Relaxed structures from a DFT study of a neutral P atom on Si's site in clean Si(001)-2×1

They can include metastable forms and reference structures, such as a clean host or a free molecule. Learned potentials proposed many of the starting structures, and made any amorphous part.

A slab (H32PSi223, net moment 1 μB), relaxed in r2SCAN+rVV10 with the first 64 atoms held:
256
Lattice="15.3748 0 0 0 15.3748 0 0 0 32.5" pbc="T T F"
H 1.133 1.922 6
H 2.711 1.922 6
H 4.977 1.922 6
H 6.554 1.922 6
H 8.82 1.922 6
H 10.398 1.922 6
H 12.664 1.922 6
H 14.242 1.922 6
H 1.133 5.766 6
H 2.711 5.766 6
H 4.977 5.766 6
H 6.554 5.766 6
H 8.82 5.766 6
H 10.398 5.766 6
H 12.664 5.766 6
H 14.242 5.766 6
H 1.133 9.609 6
H 2.711 9.609 6
H 4.977 9.609 6
H 6.554 9.609 6
H 8.82 9.609 6
H 10.398 9.609 6
H 12.664 9.609 6
H 14.242 9.609 6
H 1.133 13.453 6
H 2.711 13.453 6
H 4.977 13.453 6
H 6.554 13.453 6
H 8.82 13.453 6
H 10.398 13.453 6
H 12.664 13.453 6
H 14.242 13.453 6
Si 0 1.922 6.968
Si 3.844 1.922 6.968
Si 7.687 1.922 6.968
Si 11.531 1.922 6.968
Si 0 5.766 6.968
Si 3.844 5.766 6.968
Si 7.687 5.766 6.968
Si 11.531 5.766 6.968
Si 0 9.609 6.968
Si 3.844 9.609 6.968
Si 7.687 9.609 6.968
Si 11.531 9.609 6.968
Si 0 13.453 6.968
Si 3.844 13.453 6.968
Si 7.687 13.453 6.968
Si 11.531 13.453 6.968
Si 0 0 8.327
Si 3.844 0 8.327
Si 7.687 0 8.327
Si 11.531 0 8.327
Si 0 3.844 8.327
Si 3.844 3.844 8.327
Si 7.687 3.844 8.327
Si 11.531 3.844 8.327
Si 0 7.687 8.327
Si 3.844 7.687 8.327
Si 7.687 7.687 8.327
Si 11.531 7.687 8.327
Si 0 11.531 8.327
Si 3.844 11.531 8.327
Si 7.687 11.531 8.327
Si 11.531 11.531 8.327
Si 1.921 0 9.68
Si 5.765 0 9.688
Si 9.609 0 9.68
Si 13.453 0 9.691
Si 1.922 3.844 9.68
Si 5.766 3.843 9.688
Si 9.61 3.844 9.68
Si 13.453 3.844 9.688
Si 1.921 7.687 9.68
Si 5.765 7.687 9.688
Si 9.609 7.687 9.68
Si 13.453 7.687 9.689
Si 1.922 11.531 9.68
Si 5.766 11.531 9.687
Si 9.61 11.531 9.68
Si 13.453 11.531 9.688
Si 1.921 1.922 11.035
Si 5.766 1.922 11.049
Si 9.61 1.922 11.035
Si 1.921 5.766 11.035
Si 5.766 5.765 11.049
Si 9.61 5.765 11.035
Si 1.921 9.609 11.035
Si 5.766 9.609 11.049
Si 9.61 9.609 11.035
Si 1.921 13.453 11.035
Si 5.766 13.452 11.049
Si 9.61 13.452 11.035
Si 13.453 1.924 11.053
Si 13.453 5.766 11.05
Si 13.453 9.609 11.05
Si 13.453 13.451 11.052
Si 0.01 1.924 12.404
Si 3.834 1.921 12.4
Si 7.697 1.922 12.4
Si 11.521 1.924 12.404
Si 0.009 5.765 12.402
Si 3.835 5.765 12.399
Si 7.696 5.764 12.399
Si 11.523 5.766 12.402
Si 0.009 9.609 12.402
Si 3.835 9.61 12.399
Si 7.696 9.61 12.399
Si 11.522 9.609 12.402
Si 0.01 13.45 12.404
Si 3.834 13.454 12.4
Si 7.697 13.453 12.4
Si 11.522 13.451 12.404
Si 0.015 0 13.759
Si 3.833 0 13.759
Si 7.705 0 13.757
Si 11.523 0 13.759
Si 0.012 3.847 13.765
Si 3.825 3.844 13.758
Si 7.698 3.843 13.759
Si 11.513 3.847 13.764
Si 0.016 7.687 13.76
Si 3.833 7.688 13.757
Si 7.706 7.687 13.756
Si 11.523 7.688 13.761
Si 0.012 11.527 13.765
Si 3.825 11.531 13.758
Si 7.698 11.531 13.759
Si 11.513 11.528 13.764
Si 1.924 0 15.143
Si 5.771 0 15.087
Si 9.614 0 15.143
Si 13.457 0 15.092
Si 5.76 3.838 15.086
Si 13.449 3.843 15.094
Si 1.927 7.687 15.145
Si 5.771 7.687 15.085
Si 9.613 7.687 15.145
Si 13.458 7.687 15.093
Si 5.76 11.537 15.086
Si 13.449 11.532 15.094
Si 1.923 3.847 15.153
Si 9.602 3.846 15.152
Si 1.923 11.528 15.153
Si 9.602 11.529 15.152
Si 5.765 1.919 16.437
Si 13.452 1.92 16.441
Si 5.766 5.763 16.427
Si 13.454 5.766 16.44
Si 5.766 9.612 16.427
Si 13.454 9.609 16.44
Si 5.765 13.455 16.437
Si 13.452 13.454 16.441
Si 1.917 1.92 16.516
Si 9.612 1.92 16.516
Si 1.923 5.774 16.524
Si 9.61 5.773 16.523
Si 1.923 9.601 16.525
Si 9.61 9.601 16.523
Si 1.917 13.455 16.515
Si 9.613 13.455 16.515
Si 3.88 1.915 17.83
Si 7.649 1.916 17.83
Si 11.571 1.919 17.839
Si 15.332 1.919 17.839
Si 3.899 5.755 17.839
Si 7.634 5.753 17.837
Si 11.573 5.762 17.839
Si 15.335 5.763 17.841
Si 3.9 9.62 17.839
Si 7.634 9.623 17.837
Si 11.573 9.612 17.839
Si 15.335 9.612 17.841
Si 3.88 13.46 17.83
Si 7.65 13.459 17.829
Si 11.571 13.456 17.839
Si 15.332 13.456 17.839
Si 3.87 0 19.197
Si 7.609 0 19.193
Si 11.566 0 19.203
Si 15.29 0 19.202
Si 3.914 3.833 19.191
Si 7.661 3.833 19.193
Si 11.613 3.84 19.198
Si 15.336 3.84 19.197
Si 3.886 7.688 19.193
Si 7.612 7.688 19.186
Si 11.568 7.687 19.189
Si 15.305 7.688 19.193
Si 3.914 11.542 19.191
Si 7.661 11.542 19.193
Si 11.613 11.534 19.197
Si 15.336 11.535 19.197
Si 1.889 0 20.442
Si 9.579 0 20.438
Si 1.943 3.837 20.434
Si 9.64 3.837 20.439
Si 9.584 7.687 20.444
Si 1.943 11.539 20.434
Si 9.64 11.536 20.439
Si 1.905 7.688 20.454
Si 5.793 3.844 20.644
P 5.746 7.688 20.642
Si 5.792 11.531 20.644
Si 5.734 0 20.658
Si 13.423 0 20.682
Si 13.48 3.842 20.675
Si 13.429 7.687 20.676
Si 13.48 11.533 20.675
Si 1.918 1.921 21.772
Si 9.603 1.918 21.774
Si 1.918 5.757 21.761
Si 9.619 5.762 21.759
Si 1.919 9.619 21.761
Si 9.62 9.612 21.761
Si 1.918 13.454 21.772
Si 9.603 13.456 21.772
Si 5.772 5.777 22.043
Si 5.772 9.599 22.043
Si 5.76 1.925 22.068
Si 13.45 1.925 22.083
Si 13.456 5.764 22.074
Si 13.456 9.611 22.074
Si 5.76 13.45 22.068
Si 13.45 13.45 22.083
Si 0.113 1.82 23.317
Si 7.786 1.809 23.303
Si 3.733 2.027 23.3
Si 11.41 2.029 23.314
Si 3.734 5.677 23.28
Si 11.42 5.666 23.307
Si 0.118 5.865 23.307
Si 7.809 5.9 23.279
Si 0.118 9.508 23.306
Si 7.809 9.475 23.28
Si 3.733 9.699 23.28
Si 11.421 9.711 23.309
Si 3.733 13.348 23.302
Si 11.41 13.348 23.313
Si 0.112 13.554 23.317
Si 7.787 13.564 23.303
Si 2.859 0.001 24.04
Si 10.532 0.001 24.043
Si 1.008 3.844 24.037
Si 8.642 3.848 24.012
Si 2.863 7.688 24.04
Si 10.534 7.689 24.035
Si 1.006 11.529 24.038
Si 8.647 11.526 24.01
Si 3.243 3.853 24.748
Si 10.858 3.855 24.748
Si 3.24 11.522 24.749
Si 0.64 -0.001 24.76
Si 8.309 -0.001 24.764
Si 0.644 7.686 24.755
Si 8.308 7.687 24.773
Si 10.862 11.524 24.751

A slab (H32PSi223, net moment 1 μB), relaxed in r2SCAN+rVV10 with the first 64 atoms held:
256
Lattice="15.3748 0 0 0 15.3748 0 0 0 32.5" pbc="T T F"
H 1.133 1.922 6
H 2.711 1.922 6
H 4.977 1.922 6
H 6.554 1.922 6
H 8.82 1.922 6
H 10.398 1.922 6
H 12.664 1.922 6
H 14.242 1.922 6
H 1.133 5.766 6
H 2.711 5.766 6
H 4.977 5.766 6
H 6.554 5.766 6
H 8.82 5.766 6
H 10.398 5.766 6
H 12.664 5.766 6
H 14.242 5.766 6
H 1.133 9.609 6
H 2.711 9.609 6
H 4.977 9.609 6
H 6.554 9.609 6
H 8.82 9.609 6
H 10.398 9.609 6
H 12.664 9.609 6
H 14.242 9.609 6
H 1.133 13.453 6
H 2.711 13.453 6
H 4.977 13.453 6
H 6.554 13.453 6
H 8.82 13.453 6
H 10.398 13.453 6
H 12.664 13.453 6
H 14.242 13.453 6
Si 0 1.922 6.968
Si 3.844 1.922 6.968
Si 7.687 1.922 6.968
Si 11.531 1.922 6.968
Si 0 5.766 6.968
Si 3.844 5.766 6.968
Si 7.687 5.766 6.968
Si 11.531 5.766 6.968
Si 0 9.609 6.968
Si 3.844 9.609 6.968
Si 7.687 9.609 6.968
Si 11.531 9.609 6.968
Si 0 13.453 6.968
Si 3.844 13.453 6.968
Si 7.687 13.453 6.968
Si 11.531 13.453 6.968
Si 0 0 8.327
Si 3.844 0 8.327
Si 7.687 0 8.327
Si 11.531 0 8.327
Si 0 3.844 8.327
Si 3.844 3.844 8.327
Si 7.687 3.844 8.327
Si 11.531 3.844 8.327
Si 0 7.687 8.327
Si 3.844 7.687 8.327
Si 7.687 7.687 8.327
Si 11.531 7.687 8.327
Si 0 11.531 8.327
Si 3.844 11.531 8.327
Si 7.687 11.531 8.327
Si 11.531 11.531 8.327
Si 1.922 0 9.684
Si 5.765 0 9.688
Si 9.61 0 9.681
Si 13.453 0 9.688
Si 1.922 3.844 9.681
Si 5.765 3.844 9.687
Si 9.609 3.843 9.68
Si 13.453 3.844 9.688
Si 1.922 7.687 9.681
Si 5.766 7.687 9.687
Si 9.61 7.687 9.68
Si 13.453 7.687 9.687
Si 1.922 11.531 9.681
Si 5.765 11.531 9.687
Si 9.609 11.531 9.68
Si 13.453 11.531 9.688
Si 1.922 1.924 11.04
Si 5.765 1.922 11.049
Si 9.609 1.922 11.036
Si 13.453 1.922 11.049
Si 1.922 5.766 11.036
Si 5.765 5.766 11.048
Si 9.609 5.766 11.034
Si 13.453 5.766 11.048
Si 1.922 9.609 11.036
Si 5.765 9.609 11.048
Si 9.609 9.609 11.034
Si 13.453 9.609 11.048
Si 1.922 13.451 11.04
Si 5.765 13.453 11.049
Si 9.609 13.453 11.035
Si 13.453 13.453 11.049
Si 0.006 1.924 12.404
Si 3.838 1.924 12.404
Si 7.695 1.921 12.4
Si 11.524 1.922 12.4
Si 0.007 5.766 12.401
Si 3.837 5.766 12.401
Si 7.696 5.765 12.399
Si 11.523 5.765 12.399
Si 0.007 9.608 12.401
Si 3.837 9.609 12.401
Si 7.696 9.609 12.399
Si 11.523 9.61 12.399
Si 0.006 13.451 12.404
Si 3.838 13.451 12.404
Si 7.695 13.454 12.4
Si 11.523 13.453 12.4
Si 0.009 0 13.76
Si 3.829 0 13.76
Si 7.697 0 13.76
Si 11.515 0 13.759
Si 0.012 3.848 13.764
Si 3.838 3.848 13.764
Si 7.703 3.844 13.757
Si 11.523 3.844 13.759
Si 0.008 7.687 13.76
Si 3.828 7.688 13.76
Si 7.696 7.687 13.757
Si 11.515 7.688 13.756
Si 0.012 11.527 13.763
Si 3.838 11.528 13.764
Si 7.703 11.53 13.757
Si 11.523 11.531 13.759
Si 1.919 0 15.143
Si 5.762 0 15.093
Si 9.606 0 15.144
Si 13.448 0 15.091
Si 1.925 3.844 15.143
Si 5.777 3.848 15.098
Si 9.613 3.838 15.141
Si 13.452 3.849 15.101
Si 1.918 7.688 15.143
Si 5.763 7.688 15.093
Si 9.605 7.688 15.14
Si 13.445 7.687 15.092
Si 1.925 11.531 15.143
Si 5.777 11.527 15.098
Si 9.613 11.537 15.141
Si 13.452 11.526 15.1
Si 5.768 1.923 16.441
Si 13.454 1.922 16.44
Si 5.77 5.773 16.449
Si 5.77 9.602 16.449
Si 5.768 13.452 16.44
Si 13.454 13.453 16.439
Si 1.922 1.922 16.512
Si 9.61 1.92 16.515
Si 1.92 5.765 16.511
Si 9.609 5.763 16.505
Si 13.447 5.776 16.451
Si 1.92 9.61 16.511
Si 9.609 9.612 16.505
Si 13.447 9.599 16.451
Si 1.922 13.453 16.512
Si 9.611 13.454 16.515
Si 3.883 1.923 17.832
Si 7.651 1.919 17.836
Si 11.572 1.919 17.834
Si 15.338 1.921 17.834
Si 3.88 5.762 17.833
Si 7.664 5.756 17.844
Si 11.552 5.757 17.846
Si 15.336 5.764 17.836
Si 3.88 9.613 17.833
Si 7.664 9.62 17.844
Si 11.552 9.617 17.846
Si 15.336 9.611 17.835
Si 3.883 13.452 17.831
Si 7.65 13.456 17.836
Si 11.572 13.456 17.834
Si 15.338 13.455 17.834
Si 3.927 0 19.185
Si 7.66 0 19.196
Si 11.614 -0.001 19.194
Si 15.344 0 19.194
Si 3.877 3.842 19.194
Si 7.613 3.837 19.204
Si 11.567 3.836 19.2
Si 15.293 3.841 19.192
Si 3.926 7.687 19.18
Si 7.668 7.688 19.198
Si 11.577 7.687 19.207
Si 15.329 7.688 19.187
Si 3.877 11.533 19.194
Si 7.613 11.539 19.203
Si 11.568 11.539 19.2
Si 15.292 11.534 19.192
Si 1.957 0 20.428
Si 9.644 -0.001 20.433
Si 1.891 3.843 20.431
Si 9.588 3.848 20.443
Si 1.948 7.688 20.432
P 9.62 7.686 20.44
Si 1.891 11.533 20.431
Si 9.588 11.526 20.442
Si 5.793 0 20.658
Si 13.486 0 20.665
Si 5.736 3.841 20.668
Si 13.427 3.84 20.67
Si 5.793 7.687 20.669
Si 13.469 7.688 20.676
Si 5.735 11.533 20.668
Si 13.427 11.535 20.67
Si 1.926 1.921 21.763
Si 9.621 1.92 21.773
Si 1.919 5.766 21.763
Si 9.614 5.774 21.776
Si 1.918 9.611 21.762
Si 9.614 9.6 21.774
Si 1.925 13.455 21.764
Si 9.621 13.454 21.774
Si 5.764 1.916 22.063
Si 13.452 1.918 22.071
Si 5.749 5.768 22.062
Si 13.452 5.764 22.066
Si 5.75 9.606 22.061
Si 13.452 9.611 22.066
Si 5.764 13.458 22.064
Si 13.453 13.457 22.072
Si 3.737 1.815 23.307
Si 11.424 1.808 23.309
Si 0.113 2.025 23.303
Si 7.799 2.005 23.286
Si 0.109 5.659 23.306
Si 7.784 5.713 23.281
Si 3.724 5.875 23.309
Si 11.424 5.904 23.293
Si 3.724 9.501 23.309
Si 11.423 9.472 23.291
Si 0.109 9.713 23.306
Si 7.785 9.66 23.28
Si 0.112 13.348 23.305
Si 7.799 13.368 23.287
Si 3.736 13.562 23.308
Si 11.425 13.568 23.31
Si 1.004 -0.001 24.041
Si 2.851 3.842 24.042
Si 10.577 3.856 23.991
Si 0.99 7.686 24.045
Si 2.85 11.535 24.042
Si 10.577 11.52 23.992
Si 8.677 -0.002 24.054
Si 8.692 7.686 24.073
Si 8.359 3.866 24.644
Si 8.359 11.507 24.644
Si 3.225 0.001 24.767
Si 10.899 0.001 24.775
Si 0.627 3.841 24.759
Si 3.21 7.688 24.77
Si 10.923 7.689 24.796
Si 0.627 11.531 24.76

A slab (H32PSi223, net moment 1 μB), relaxed in r2SCAN+rVV10 with the first 64 atoms held:
256
Lattice="15.3748 0 0 0 15.3748 0 0 0 32.5" pbc="T T F"
H 1.133 1.922 6
H 2.711 1.922 6
H 4.977 1.922 6
H 6.554 1.922 6
H 8.82 1.922 6
H 10.398 1.922 6
H 12.664 1.922 6
H 14.242 1.922 6
H 1.133 5.766 6
H 2.711 5.766 6
H 4.977 5.766 6
H 6.554 5.766 6
H 8.82 5.766 6
H 10.398 5.766 6
H 12.664 5.766 6
H 14.242 5.766 6
H 1.133 9.609 6
H 2.711 9.609 6
H 4.977 9.609 6
H 6.554 9.609 6
H 8.82 9.609 6
H 10.398 9.609 6
H 12.664 9.609 6
H 14.242 9.609 6
H 1.133 13.453 6
H 2.711 13.453 6
H 4.977 13.453 6
H 6.554 13.453 6
H 8.82 13.453 6
H 10.398 13.453 6
H 12.664 13.453 6
H 14.242 13.453 6
Si 0 1.922 6.968
Si 3.844 1.922 6.968
Si 7.687 1.922 6.968
Si 11.531 1.922 6.968
Si 0 5.766 6.968
Si 3.844 5.766 6.968
Si 7.687 5.766 6.968
Si 11.531 5.766 6.968
Si 0 9.609 6.968
Si 3.844 9.609 6.968
Si 7.687 9.609 6.968
Si 11.531 9.609 6.968
Si 0 13.453 6.968
Si 3.844 13.453 6.968
Si 7.687 13.453 6.968
Si 11.531 13.453 6.968
Si 0 0 8.327
Si 3.844 0 8.327
Si 7.687 0 8.327
Si 11.531 0 8.327
Si 0 3.844 8.327
Si 3.844 3.844 8.327
Si 7.687 3.844 8.327
Si 11.531 3.844 8.327
Si 0 7.687 8.327
Si 3.844 7.687 8.327
Si 7.687 7.687 8.327
Si 11.531 7.687 8.327
Si 0 11.531 8.327
Si 3.844 11.531 8.327
Si 7.687 11.531 8.327
Si 11.531 11.531 8.327
Si 1.922 0 9.684
Si 5.765 0 9.688
Si 9.609 0 9.681
Si 13.453 0 9.688
Si 1.922 3.844 9.681
Si 5.766 3.844 9.688
Si 9.61 3.843 9.68
Si 13.453 3.844 9.687
Si 1.922 7.687 9.681
Si 5.766 7.687 9.687
Si 9.609 7.687 9.68
Si 13.453 7.687 9.687
Si 1.922 11.531 9.681
Si 5.766 11.531 9.688
Si 9.61 11.531 9.68
Si 13.453 11.531 9.687
Si 1.922 1.924 11.04
Si 5.765 1.922 11.049
Si 9.609 1.922 11.036
Si 13.453 1.922 11.049
Si 1.922 5.766 11.037
Si 5.765 5.766 11.048
Si 9.609 5.766 11.034
Si 13.453 5.766 11.048
Si 1.922 9.609 11.037
Si 5.765 9.609 11.049
Si 9.609 9.609 11.034
Si 13.453 9.609 11.048
Si 1.922 13.451 11.04
Si 5.765 13.453 11.049
Si 9.609 13.453 11.036
Si 13.453 13.453 11.049
Si 0.006 1.924 12.404
Si 3.838 1.924 12.404
Si 7.695 1.922 12.4
Si 11.523 1.921 12.4
Si 0.007 5.765 12.401
Si 3.837 5.766 12.401
Si 7.696 5.765 12.399
Si 11.523 5.766 12.399
Si 0.007 9.609 12.401
Si 3.837 9.609 12.401
Si 7.696 9.61 12.399
Si 11.523 9.61 12.399
Si 0.006 13.45 12.404
Si 3.838 13.451 12.404
Si 7.695 13.453 12.4
Si 11.524 13.454 12.4
Si 0.014 0 13.76
Si 3.834 0 13.76
Si 7.704 0 13.759
Si 11.523 0 13.76
Si 0.005 3.847 13.764
Si 3.832 3.848 13.764
Si 7.696 3.844 13.759
Si 11.516 3.844 13.757
Si 0.014 7.687 13.76
Si 3.835 7.688 13.761
Si 7.704 7.687 13.757
Si 11.523 7.688 13.757
Si 0.005 11.527 13.765
Si 3.832 11.527 13.764
Si 7.696 11.53 13.759
Si 11.516 11.531 13.757
Si 1.924 0 15.143
Si 5.771 0 15.09
Si 9.614 0 15.144
Si 13.457 0 15.094
Si 1.918 3.844 15.143
Si 5.767 3.849 15.1
Si 9.606 3.838 15.141
Si 13.442 3.847 15.099
Si 1.925 7.687 15.143
Si 5.773 7.688 15.091
Si 9.614 7.687 15.141
Si 13.455 7.687 15.094
Si 1.918 11.531 15.143
Si 5.767 11.526 15.1
Si 9.606 11.537 15.141
Si 13.442 11.527 15.099
Si 5.765 1.922 16.439
Si 13.451 1.923 16.442
Si 5.765 13.453 16.439
Si 13.451 13.452 16.442
Si 1.919 1.922 16.512
Si 9.611 1.92 16.516
Si 1.921 5.765 16.511
Si 5.772 5.776 16.45
Si 9.612 5.763 16.506
Si 13.448 5.773 16.451
Si 1.921 9.61 16.511
Si 5.772 9.599 16.45
Si 9.612 9.612 16.506
Si 13.448 9.602 16.45
Si 1.919 13.452 16.512
Si 9.611 13.454 16.516
Si 3.88 1.92 17.831
Si 7.648 1.919 17.832
Si 11.569 1.918 17.839
Si 15.335 1.923 17.835
Si 3.881 5.764 17.833
Si 7.667 5.758 17.844
Si 11.555 5.755 17.847
Si 15.337 5.761 17.836
Si 3.881 9.611 17.833
Si 7.667 9.617 17.844
Si 11.555 9.619 17.847
Si 15.337 9.614 17.836
Si 3.88 13.454 17.831
Si 7.648 13.456 17.833
Si 11.569 13.456 17.839
Si 15.335 13.452 17.835
Si 3.873 0 19.19
Si 7.607 0 19.193
Si 11.561 0 19.201
Si 15.29 0 19.189
Si 3.923 3.841 19.189
Si 7.653 3.836 19.197
Si 11.609 3.836 19.206
Si 15.339 3.842 19.197
Si 3.887 7.687 19.184
Si 7.642 7.688 19.206
Si 11.551 7.687 19.202
Si 15.29 7.687 19.182
Si 3.923 11.533 19.189
Si 7.653 11.539 19.197
Si 11.609 11.539 19.206
Si 15.339 11.533 19.198
Si 1.888 0 20.428
Si 9.575 0.001 20.436
Si 1.952 3.842 20.431
Si 9.633 3.848 20.441
Si 1.895 7.687 20.431
P 9.598 7.688 20.443
Si 1.952 11.532 20.431
Si 9.633 11.527 20.441
Si 5.732 0 20.66
Si 13.426 0 20.665
Si 5.791 3.841 20.663
Si 13.483 3.839 20.675
Si 5.748 7.687 20.672
Si 13.424 7.687 20.675
Si 5.79 11.533 20.663
Si 13.483 11.535 20.675
Si 1.923 1.92 21.763
Si 9.597 1.922 21.775
Si 1.925 5.765 21.761
Si 9.603 5.774 21.773
Si 1.925 9.609 21.761
Si 9.603 9.602 21.775
Si 1.922 13.455 21.762
Si 9.597 13.454 21.774
Si 5.765 1.919 22.062
Si 13.456 1.915 22.074
Si 5.765 5.763 22.06
Si 13.468 5.768 22.068
Si 5.764 9.611 22.06
Si 13.468 9.606 22.068
Si 5.766 13.456 22.062
Si 13.456 13.46 22.073
Si 0.114 1.81 23.309
Si 7.789 1.809 23.306
Si 3.736 2.028 23.302
Si 11.418 2.005 23.291
Si 3.735 5.662 23.303
Si 11.43 5.714 23.283
Si 0.121 5.875 23.309
Si 7.792 5.899 23.288
Si 0.121 9.498 23.31
Si 7.791 9.475 23.289
Si 3.735 9.715 23.303
Si 11.431 9.663 23.283
Si 3.735 13.348 23.301
Si 11.417 13.372 23.291
Si 0.114 13.563 23.309
Si 7.789 13.564 23.306
Si 2.862 0.001 24.046
Si 10.522 0.002 24.046
Si 0.997 3.84 24.038
Si 8.638 3.853 23.992
Si 2.861 7.688 24.047
Si 0.997 11.532 24.039
Si 8.638 11.52 23.992
Si 10.518 7.688 24.069
Si 10.854 3.868 24.647
Si 10.854 11.509 24.646
Si 0.641 -0.001 24.767
Si 8.301 -0.001 24.772
Si 3.218 3.844 24.756
Si 0.64 7.686 24.771
Si 8.288 7.687 24.79
Si 3.218 11.532 24.756
